Relaxed crystal structures

TbTh3 (Pm-3m), relaxed in r2SCAN:
{"group": "Pm-3m", "cell": {"a": 5.044}, "sites": [["Tb", "1a", 0, 0, 0], ["Th", "3c", 0, 0.5, 0.5]]}

ScAl3 (Pm-3m), relaxed in LDA:
{"group": "Pm-3m", "cell": {"a": 4.032}, "sites": [["Sc", "1a", 0, 0, 0], ["Al", "3c", 0, 0.5, 0.5]]}

BaBi3 (C2/m), relaxed in r2SCAN:
{"group": "C2/m", "cell": {"a": 11.239, "b": 8.755, "c": 6.755, "beta": 112.53}, "sites": [["Ba", "4i", 0.165, 0, 0.3103], ["Bi", "4i", 0.48, 0, 0.7661], ["Bi", "8j", 0.1386, 0.2122, 0.7902]]}
